Crystal record: MgPO3 (R-3)

MgPO3 was built from MgBiO3 (R-3; itself a constructed crystal) by replacing Bi by P.

Structure relaxed by r2SCAN in our DFT code. Also run on that structure: the hybrid HSE06 (VASP) and the hybrid HISS+SOC (our DFT code). Relaxed separately: PBEsol (our DFT code).

Computing times, on virtual CPUs of a shared AMD EPYC server
Method | k-points | One run
r2SCAN (our DFT code) | 5×5×5 | 18 s on 1 CPU
PBEsol (our DFT code) | 5×5×5 | 12 s on 1 CPU
r2SCAN+D4 (our DFT code) | 5×5×5 | 8.1 s on 1 CPU
TASK (VASP) | 5×5×5 | not given
HISS+SOC (our DFT code) | 3×3×3 | 2.3 min on 1 CPU
HSE06 (VASP) | 3×3×3 | not given
One run is the wall time to compute the 10-atom cell from scratch, at fixed geometry with those k-points, plus any analysis of its bands, orbitals and charges, which differs between methods.

A machine-learned potential finds that this structure, once disturbed, distorts and gains at least 478 meV per atom. The formation energy's elemental references include orthorhombic P. HISS is a doubly range-separated hybrid on PBE, with exact exchange only at middle range.

{"space_group": "R-3 (No. 148, hexagonal axes)", "abc_angstrom": [5.092, 5.092, 12.56], "angles": [90, 90, 120], "sites": [["O", "18f", 0.2608, 0.2856, 0.081], ["Mg", "6c", 0, 0, 0.2178], ["P", "3a", 0, 0, 0], ["P", "3b", 0, 0, 0.5]]}

Mg has 6 O at 2.00 to 2.21 Å; P has 6 O at 1.73 to 2.08 Å.

At 0 K, r2SCAN finds it unstable, with imaginary vibration at the zone centre (down to 320i cm⁻¹).

Property | Method and value
Band gap (eV) | r2SCAN gives 2.98, HSE06 gives 3.83, PBEsol gives 2.59, HISS+SOC gives 4.43
Formation energy (eV/atom) | r2SCAN gives −1.923, PBEsol gives −1.909
Volume per atom (Å³) | r2SCAN gives 9.40, PBEsol gives 9.38
Bulk modulus (GPa) | PBEsol gives 187
Harmonic-mean electron mass (m_e) | r2SCAN gives 0.869, PBEsol gives 0.859
Harmonic-mean hole mass (m_e) | r2SCAN gives 2.65, PBEsol gives 2.54
Long-wavelength refractive index | r2SCAN gives 2.18, PBEsol gives 2.25
Shear modulus (GPa) | PBEsol gives 90

In r2SCAN the gap is indirect; the valence edge is mainly O p and P s; the conduction edge is mainly P p and O p.